Relaxed structures from a DFT study of N on Sb's site at the intrinsic stacking fault on (111) in InSb (F-43m)

They can include metastable forms, forms that only their symmetry keeps from distorting, and reference structures, such as a clean host or a free molecule. Many lattices were held, and may come from another functional. Learned potentials proposed many of the starting structures, and made any amorphous part.

A periodic cell with the fault and a point defect at one site (60 In, 1 N and 59 Sb atoms), relaxed in r2SCAN:
120
Lattice="13.928 -8.0413 0 0 16.0826 0 0 0 18.9736" pbc="T T T"
In 11.635 -4.037 0.029
In 4.651 -0.005 0.023
In 2.32 4.033 0.023
In 6.933 4.004 0.028
In 13.917 8.036 0.023
In 2.321 12.096 0.029
Sb 6.968 -4.022 2.809
Sb 9.288 -0.004 2.809
Sb 11.601 4.02 2.809
Sb 0.001 8.047 2.809
Sb 4.64 8.047 2.809
Sb 9.281 8.038 2.809
Sb 11.651 -4.046 2.888
Sb 4.646 -0.002 2.871
Sb 2.321 4.025 2.871
Sb 6.919 3.995 2.887
Sb 13.924 8.039 2.871
Sb 2.321 12.114 2.888
In 6.978 -1.348 3.778
In 11.614 -1.34 3.771
In 9.281 2.674 3.771
In 13.924 2.688 3.771
In 2.321 6.718 3.778
In 6.955 6.701 3.771
In 11.592 6.693 3.779
In 4.646 10.729 3.771
In 9.289 10.715 3.771
In 2.321 -1.28 3.891
In 0.051 2.651 3.891
In 4.591 2.651 3.89
Sb 6.973 -1.346 6.617
Sb 11.62 -1.337 6.622
Sb 9.28 2.667 6.621
Sb 13.919 2.692 6.622
Sb 2.321 6.713 6.617
Sb 6.949 6.704 6.621
Sb 11.596 6.696 6.617
Sb 4.651 10.733 6.622
Sb 9.29 10.709 6.622
Sb 2.321 -1.244 6.773
Sb 0.082 2.633 6.774
Sb 4.561 2.633 6.773
In 4.647 -2.669 7.583
In 9.298 -2.687 7.555
In 6.957 1.332 7.582
In 11.607 1.341 7.59
In 0.011 5.36 7.583
In 4.631 5.36 7.582
In 9.272 5.354 7.554
In 13.924 5.373 7.583
In 2.321 9.397 7.555
In 6.964 9.382 7.59
In 11.614 9.373 7.583
In 2.322 1.341 8.138
Sb 11.768 -6.711 10.431
Sb 9.311 -2.696 10.41
Sb 4.571 -2.537 10.431
N 2.322 1.34 10.438
Sb 6.802 1.33 10.431
Sb 11.605 1.341 10.45
Sb 0.088 5.226 10.431
Sb 4.552 5.226 10.431
Sb 9.258 5.346 10.41
Sb 2.32 9.413 10.41
Sb 6.964 9.381 10.45
Sb 0.072 13.548 10.431
In 2.321 -0.824 11.199
In 0.448 2.422 11.199
In 4.194 2.422 11.198
In 9.374 -5.386 11.366
In 6.981 -1.352 11.358
In 11.672 -1.405 11.366
In 9.193 2.656 11.366
In 6.896 6.634 11.366
In 2.32 6.722 11.358
In 11.586 6.69 11.358
In 0.022 10.813 11.366
In 4.618 10.811 11.366
Sb 2.321 -1.236 14.105
Sb 0.09 2.629 14.105
Sb 4.552 2.629 14.104
Sb 9.311 -5.373 14.222
Sb 6.988 -1.355 14.219
Sb 11.63 -1.356 14.222
Sb 9.259 2.668 14.222
Sb 2.32 6.73 14.219
Sb 6.939 6.685 14.222
Sb 11.581 6.687 14.219
Sb 0.002 10.751 14.222
Sb 4.64 10.751 14.222
In 11.665 -6.701 15.117
In 4.614 -2.63 15.117
In 6.906 1.34 15.117
In 11.607 1.341 15.149
In 0.029 5.312 15.117
In 4.613 5.311 15.117
In 6.964 9.382 15.149
In 0.028 13.453 15.117
In 9.31 -2.694 15.184
In 9.26 5.347 15.184
In 2.321 9.411 15.184
In 2.321 1.341 15.283
Sb 11.629 -6.696 17.985
Sb 4.626 -2.663 17.985
Sb 9.308 -2.694 18.033
Sb 6.939 1.345 17.984
Sb 11.605 1.341 17.995
Sb 0.006 5.339 17.985
Sb 4.634 5.339 17.984
Sb 9.26 5.347 18.033
Sb 2.32 9.409 18.033
Sb 6.963 9.382 17.995
Sb 0.015 13.42 17.985
Sb 2.32 1.341 18.101
In 6.953 -4.013 18.933
In 9.273 0.006 18.933
In 11.616 4.028 18.933
In 0 8.029 18.933
In 4.641 8.029 18.933
In 9.296 8.047 18.933

A periodic cell with the fault and a point defect at one site (60 In, 1 N and 59 Sb atoms), relaxed in r2SCAN:
120
Lattice="13.928 -8.0413 0 0 16.0826 0 0 0 18.9736" pbc="T T T"
Sb 6.961 -4.014 2.843
Sb 11.612 -4.022 2.843
Sb 0.03 0.018 2.762
Sb 4.642 0.001 2.83
Sb 9.254 0.018 2.761
Sb 2.321 4.021 2.83
Sb 6.963 4.021 2.83
Sb 11.6 4.02 2.843
Sb 0.003 8.037 2.843
Sb 4.642 8.006 2.762
Sb 9.28 8.037 2.843
Sb 2.322 12.068 2.843
In 11.577 -1.323 3.746
In 11.635 6.718 3.746
In 4.642 10.689 3.746
In 9.284 -5.36 3.78
In 2.317 -1.322 3.794
In 6.967 -1.322 3.794
In 0.013 2.669 3.794
In 4.642 2.681 3.768
In 9.271 2.669 3.794
In 2.338 6.696 3.794
In 6.946 6.696 3.794
In -0.001 10.722 3.78
Sb 9.284 -5.36 6.627
Sb 11.587 -1.329 6.6
Sb 4.641 2.681 6.621
Sb 11.624 6.712 6.6
Sb -0.001 10.722 6.627
Sb 4.641 10.701 6.6
Sb 2.323 -1.307 6.652
Sb 6.959 -1.307 6.652
Sb 0.029 2.667 6.652
Sb 9.254 2.667 6.652
Sb 2.347 6.682 6.652
Sb 6.936 6.683 6.652
In 13.914 -2.672 7.55
In 9.297 5.369 7.55
In 4.642 13.387 7.55
In 11.614 -6.695 7.577
In 9.275 -2.676 7.577
In 11.598 1.347 7.577
In 2.319 9.372 7.578
In 6.964 9.373 7.577
In 0.008 13.407 7.577
In 2.368 1.368 7.68
In 6.916 1.368 7.68
In 4.642 5.307 7.68
Sb 11.614 -6.695 10.435
Sb 9.274 -2.676 10.435
Sb 13.918 -2.676 10.408
Sb 11.597 1.346 10.435
Sb 9.293 5.366 10.408
Sb 2.319 9.37 10.435
Sb 6.964 9.371 10.435
Sb 0.009 13.406 10.435
Sb 4.641 13.392 10.408
Sb 2.399 1.385 10.575
Sb 6.885 1.385 10.574
Sb 4.642 5.271 10.574
In 9.284 -5.361 11.386
In 2.335 -1.342 11.389
In 6.947 -1.342 11.39
In 11.601 -1.339 11.376
In 0.005 2.693 11.39
In 9.278 2.694 11.39
In 2.311 6.688 11.39
In 6.971 6.689 11.39
In 11.609 6.703 11.376
In -0.001 10.721 11.386
In 4.641 10.717 11.376
In 4.642 2.68 11.922
Sb 9.285 -5.361 14.246
Sb 11.584 -1.327 14.233
Sb 2.407 -1.208 14.237
Sb 6.877 -1.209 14.238
Sb 0.158 2.689 14.238
N 4.643 2.681 14.226
Sb 9.127 2.69 14.238
Sb 2.392 6.561 14.238
Sb 6.893 6.56 14.238
Sb 11.629 6.715 14.232
Sb -0.001 10.723 14.246
Sb 4.642 10.696 14.233
In 2.768 1.598 14.985
In 6.518 1.598 14.986
In 4.643 4.846 14.986
In 11.69 -6.671 15.17
In 13.916 -2.673 15.168
In 9.218 -2.624 15.169
In 11.524 1.371 15.169
In 9.298 5.369 15.168
In 2.336 9.296 15.169
In 6.948 9.295 15.169
In 4.643 13.388 15.167
In 0.067 13.46 15.17
Sb 2.401 1.387 17.874
Sb 6.881 1.387 17.875
Sb 4.641 5.267 17.874
Sb 11.614 -6.689 18.015
Sb 4.641 -2.67 18.017
Sb 9.269 -2.679 18.015
Sb 11.597 1.352 18.015
Sb 0.008 5.356 18.017
Sb 9.276 5.356 18.017
Sb 2.314 9.368 18.015
Sb 6.968 9.368 18.014
Sb 0.014 13.404 18.015
In 0.06 0.036 18.864
In 9.222 0.036 18.864
In 4.642 7.97 18.864
In 11.61 -4.007 18.97
In 4.641 0.022 18.96
In 13.918 -0.011 18.97
In 2.339 4.01 18.96
In 6.944 4.01 18.96
In 11.601 4.034 18.97
In 9.293 8.031 18.97
In 2.335 12.059 18.97
In 6.949 12.06 18.97

A periodic cell with the fault and a point defect at one site (60 In, 1 N and 59 Sb atoms), relaxed in r2SCAN:
120
Lattice="13.928 -8.0413 0 0 16.0826 0 0 0 18.9736" pbc="T T T"
In 9.296 -0.006 0.007
In 13.916 8.035 0.007
In 4.642 8.055 0.007
In 4.642 0.059 0.096
In 2.371 3.992 0.095
In 6.913 3.992 0.096
Sb 6.966 -4.019 2.832
Sb 11.607 -4.022 2.832
Sb 0.011 0.007 2.843
Sb 9.273 0.007 2.844
Sb 11.606 4.018 2.832
Sb 0.002 8.043 2.832
Sb 4.642 8.028 2.844
Sb 9.283 8.043 2.832
Sb 2.32 12.064 2.832
Sb 4.642 0.103 2.974
Sb 2.41 3.97 2.974
Sb 6.876 3.97 2.974
In 9.286 -5.36 3.794
In 2.339 -1.341 3.788
In 6.946 -1.341 3.789
In 11.599 -1.335 3.763
In 0.008 2.697 3.788
In 9.278 2.697 3.789
In 2.311 6.687 3.788
In 6.974 6.687 3.789
In 11.614 6.706 3.763
In 0.001 10.723 3.794
In 4.643 10.713 3.763
In 4.643 2.681 4.336
Sb 9.285 -5.361 6.645
Sb 11.59 -1.331 6.607
Sb 2.395 -1.2 6.625
Sb 6.891 -1.201 6.626
Sb 0.157 2.675 6.625
N 4.642 2.68 6.631
Sb 9.127 2.675 6.626
Sb 2.405 6.569 6.625
Sb 6.88 6.567 6.625
Sb 11.623 6.711 6.607
Sb -0.001 10.723 6.645
Sb 4.642 10.703 6.607
In 2.768 1.598 7.398
In 6.518 1.599 7.398
In 4.643 4.846 7.398
In 13.926 -2.678 7.533
In 9.289 5.363 7.534
In 4.643 13.399 7.533
In 11.691 -6.684 7.567
In 9.229 -2.617 7.567
In 11.523 1.358 7.566
In 2.348 9.302 7.566
In 6.937 9.301 7.566
In 0.057 13.467 7.567
Sb 2.41 1.391 10.301
Sb 6.873 1.392 10.302
Sb 4.642 5.257 10.301
Sb 11.628 -6.696 10.423
Sb 9.269 -2.664 10.423
Sb 13.915 -2.673 10.393
Sb 11.583 1.345 10.423
Sb 9.297 5.368 10.394
Sb 2.327 9.36 10.423
Sb 6.956 9.359 10.423
Sb 0.015 13.419 10.423
Sb 4.642 13.388 10.394
In 2.348 -1.292 11.314
In 6.936 -1.292 11.314
In 0.054 2.68 11.313
In 9.228 2.679 11.314
In 2.349 6.653 11.313
In 6.934 6.652 11.314
In 11.604 -1.34 11.383
In 13.926 2.68 11.355
In 11.608 6.702 11.383
In 4.641 10.719 11.383
In 9.283 10.721 11.355
In 4.64 2.679 11.483
Sb 9.285 -5.36 14.214
Sb 11.631 -1.354 14.243
Sb 2.322 -1.317 14.192
Sb 6.962 -1.317 14.193
Sb 0.02 2.671 14.192
Sb 9.265 2.671 14.193
Sb 2.34 6.689 14.192
Sb 6.945 6.689 14.193
Sb 11.581 6.687 14.243
Sb 0 10.722 14.214
Sb 4.642 10.751 14.243
Sb 4.642 2.681 14.311
In 11.615 -6.699 15.154
In 9.28 -2.672 15.155
In 4.643 -2.636 15.194
In 2.312 1.336 15.21
In 6.973 1.336 15.211
In 11.598 1.342 15.154
In 0.038 5.34 15.193
In 9.247 5.34 15.194
In 4.642 5.372 15.21
In 2.325 9.374 15.155
In 6.961 9.374 15.155
In 0.005 13.41 15.155
Sb 9.289 -2.678 18.006
Sb 11.607 1.336 18.006
Sb 13.923 5.363 18.006
Sb 2.324 9.385 18.006
Sb 6.96 9.385 18.006
Sb 11.605 9.377 18.005
Sb 4.642 -2.629 18.061
Sb 2.316 1.338 18.058
Sb 6.968 1.338 18.059
Sb 0.044 5.336 18.061
Sb 9.24 5.336 18.061
Sb 4.642 5.367 18.058
In 6.965 -4.013 18.959
In 11.612 -4.025 18.958
In 11.6 4.016 18.958
In 0.006 8.039 18.958
In 9.278 8.039 18.958
In 2.32 12.07 18.958

A periodic cell with the fault and a point defect at one site (60 In, 1 N and 59 Sb atoms), relaxed in r2SCAN:
120
Lattice="13.928 -8.0413 0 0 16.0826 0 0 0 18.9736" pbc="T T T"
Sb 0.079 0.046 2.689
Sb 4.561 0.046 2.69
Sb 2.32 3.928 2.689
Sb 11.615 -4.026 2.818
Sb 9.273 0.01 2.829
Sb 13.923 -0.015 2.829
Sb 6.954 4.016 2.818
Sb 11.62 4.025 2.829
Sb 4.645 8.027 2.829
Sb 9.295 8.052 2.828
Sb 2.32 12.072 2.818
Sb 6.948 12.067 2.829
In 6.901 -1.304 3.691
In 2.32 6.629 3.69
In 11.667 6.737 3.69
In 9.29 -5.346 3.776
In 11.596 -1.352 3.776
In 2.32 -1.321 3.768
In 0.015 2.671 3.768
In 4.625 2.671 3.768
In 9.278 2.694 3.776
In 6.972 6.689 3.775
In 0.014 10.72 3.776
In 4.626 10.72 3.776
Sb 9.288 -5.36 6.624
Sb 2.32 -1.34 6.614
Sb 6.926 -1.32 6.57
Sb 11.606 -1.345 6.624
Sb 0 2.68 6.614
Sb 4.641 2.68 6.614
Sb 9.28 2.682 6.624
Sb 2.32 6.658 6.57
Sb 6.962 6.697 6.624
Sb 11.642 6.722 6.569
Sb 0.002 10.724 6.624
Sb 4.638 10.724 6.624
In 9.256 -2.664 7.541
In 9.313 5.377 7.54
In 2.32 9.348 7.541
In 11.617 -6.698 7.591
In 4.633 -2.672 7.591
In 2.32 1.34 7.558
In 6.952 1.344 7.591
In 11.605 1.34 7.568
In 0.002 5.349 7.591
In 4.64 5.349 7.591
In 6.963 9.382 7.568
In 0.008 13.41 7.591
Sb 9.271 -2.674 10.406
Sb 2.32 1.34 10.419
Sb 11.605 1.34 10.426
Sb 9.296 5.367 10.406
Sb 2.319 9.366 10.406
Sb 6.962 9.381 10.425
Sb 11.631 -6.69 10.46
Sb 4.618 -2.665 10.46
Sb 6.936 1.351 10.46
Sb 0.001 5.332 10.46
Sb 4.638 5.332 10.46
Sb 0.022 13.418 10.46
In 9.286 -5.356 11.374
In 6.959 -1.34 11.393
In 11.6 -1.346 11.374
In 9.28 2.685 11.374
In 2.319 6.697 11.393
In 6.965 6.695 11.374
In 11.607 6.701 11.392
In 0.004 10.72 11.375
In 4.634 10.72 11.374
In 2.319 -1.29 11.473
In 0.042 2.654 11.473
In 4.596 2.654 11.474
Sb 9.285 -5.355 14.234
Sb 6.947 -1.331 14.246
Sb 11.602 -1.343 14.234
Sb 9.285 2.686 14.234
Sb 2.321 6.682 14.246
Sb 6.968 6.699 14.234
Sb 11.622 6.711 14.245
Sb 0.004 10.72 14.235
Sb 4.637 10.719 14.234
Sb 2.321 -1.241 14.366
Sb 0.086 2.631 14.366
Sb 4.557 2.632 14.367
In 11.612 -6.682 15.189
In 9.271 -2.672 15.177
In 13.914 -2.695 15.19
In 11.606 1.341 15.187
In 6.959 1.36 15.19
In 4.656 5.347 15.19
In 9.3 5.37 15.176
In 2.321 9.365 15.177
In 6.964 9.382 15.187
In 0.019 13.398 15.189
In 4.623 13.398 15.19
In 2.322 1.341 15.718
Sb 11.762 -6.703 18.025
Sb 9.267 -2.67 18.022
Sb 4.566 -2.545 18.026
N 2.321 1.34 18.014
Sb 6.808 1.339 18.026
Sb 11.605 1.341 18.036
Sb 0.079 5.228 18.026
Sb 4.563 5.227 18.026
Sb 9.303 5.372 18.021
Sb 2.32 9.361 18.022
Sb 6.963 9.381 18.036
Sb 0.075 13.538 18.025
In 0.445 0.257 18.779
In 4.198 0.257 18.78
In 2.321 3.507 18.779
In 11.604 -4.019 18.943
In 6.967 4.023 18.943
In 2.321 12.059 18.943
In 6.902 -3.963 18.96
In 9.203 0.026 18.96
In 11.669 4.079 18.96
In 0.018 7.959 18.96
In 4.623 7.959 18.96
In 9.367 8.067 18.96

A periodic cell with the fault and a point defect at one site (60 In, 1 N and 59 Sb atoms), relaxed in r2SCAN:
120
Lattice="13.928 -8.0413 0 0 16.0826 0 0 0 18.9736" pbc="T T T"
In 11.594 -4.035 0.004
In 4.636 0.018 0.004
In 9.286 0.001 0.008
In 2.334 4.007 0.004
In 11.626 4.018 0.003
In 4.643 8.042 0.008
In 9.292 8.06 0.003
In 2.302 12.059 0.004
In 0 0.001 0.543
Sb 11.687 -4.152 2.837
Sb 6.946 -4.01 2.828
N 0 0 2.836
Sb 4.487 -0.003 2.837
Sb 2.241 3.888 2.837
Sb 6.981 4.031 2.828
Sb 11.681 4.158 2.837
Sb 0 8.022 2.828
Sb 9.44 8.038 2.837
Sb 2.247 12.199 2.837
Sb 9.285 0.001 2.851
Sb 4.643 8.041 2.851
In 1.877 -1.083 3.596
In 0 2.168 3.596
In 12.051 6.958 3.596
In 9.284 -5.359 3.749
In 4.645 2.683 3.75
In 0.001 10.72 3.749
In 11.626 -1.421 3.772
In 6.884 -1.315 3.772
In 9.347 2.739 3.772
In 2.302 6.62 3.772
In 7.045 6.726 3.772
In 4.582 10.779 3.772
Sb 2.239 -1.293 6.483
Sb -0.001 2.587 6.483
Sb 11.686 6.747 6.482
Sb 9.297 -5.368 6.601
Sb 11.599 -1.356 6.618
Sb 6.953 -1.327 6.617
Sb 4.629 2.673 6.602
Sb 9.301 2.682 6.617
Sb 2.327 6.686 6.617
Sb 6.973 6.715 6.617
Sb -0.001 10.737 6.601
Sb 4.625 10.724 6.617
In 4.581 -2.645 7.476
In -0.001 5.291 7.476
In 9.345 5.396 7.476
In 11.623 -6.712 7.568
In 9.271 -2.699 7.568
In 2.303 1.331 7.568
In 11.629 1.338 7.568
In 6.954 1.361 7.569
In 4.655 5.343 7.569
In 2.298 9.38 7.568
In 6.973 9.403 7.568
In -0.001 13.423 7.568
Sb 11.608 -6.703 10.426
Sb 4.608 -2.661 10.363
Sb 9.275 -2.691 10.429
Sb 13.926 -2.719 10.363
Sb 2.317 1.339 10.427
Sb 11.619 1.338 10.429
Sb 6.957 1.353 10.43
Sb 4.65 5.35 10.429
Sb 9.317 5.38 10.362
Sb 13.926 5.364 10.426
Sb 2.305 9.379 10.429
Sb 6.967 9.395 10.429
In 13.926 -5.372 11.393
In 11.616 -1.357 11.351
In 2.309 -1.335 11.393
In 6.941 -1.342 11.351
In 4.627 2.673 11.416
In 9.292 2.699 11.351
In 13.925 2.695 11.416
In 2.308 6.684 11.351
In 6.983 6.7 11.35
In 11.614 6.706 11.392
In 4.631 10.74 11.351
In 9.296 10.714 11.416
Sb 6.961 -1.348 14.215
Sb 11.615 -1.337 14.215
Sb 9.278 2.688 14.215
Sb 2.312 6.704 14.215
Sb 6.966 6.693 14.214
Sb 4.648 10.729 14.215
Sb 9.327 -5.384 14.287
Sb 2.321 -1.34 14.256
Sb -0.001 2.682 14.256
Sb 4.6 2.657 14.288
Sb 11.606 6.702 14.255
Sb -0.001 10.771 14.287
In 4.648 -2.683 15.193
In 9.292 -2.679 15.172
In 6.961 1.334 15.172
In 11.602 1.347 15.172
In 0 5.368 15.193
In 4.635 5.363 15.172
In 9.279 5.359 15.193
In 2.325 9.388 15.172
In 6.966 9.376 15.172
In 11.659 -6.73 15.278
In 2.268 1.311 15.278
In 0 13.464 15.278
Sb 4.628 -2.672 18.033
Sb 9.285 -2.678 18.022
Sb 6.965 1.339 18.021
Sb 11.605 1.341 18.021
Sb -0.001 5.345 18.033
Sb 4.642 5.364 18.021
Sb 9.299 5.369 18.033
Sb 2.323 9.381 18.022
Sb 6.963 9.381 18.021
Sb 11.694 -6.751 18.16
Sb 2.234 1.291 18.159
Sb 0 13.504 18.159
In 6.954 -4.014 18.957
In 6.974 4.027 18.956
In 0 8.03 18.957
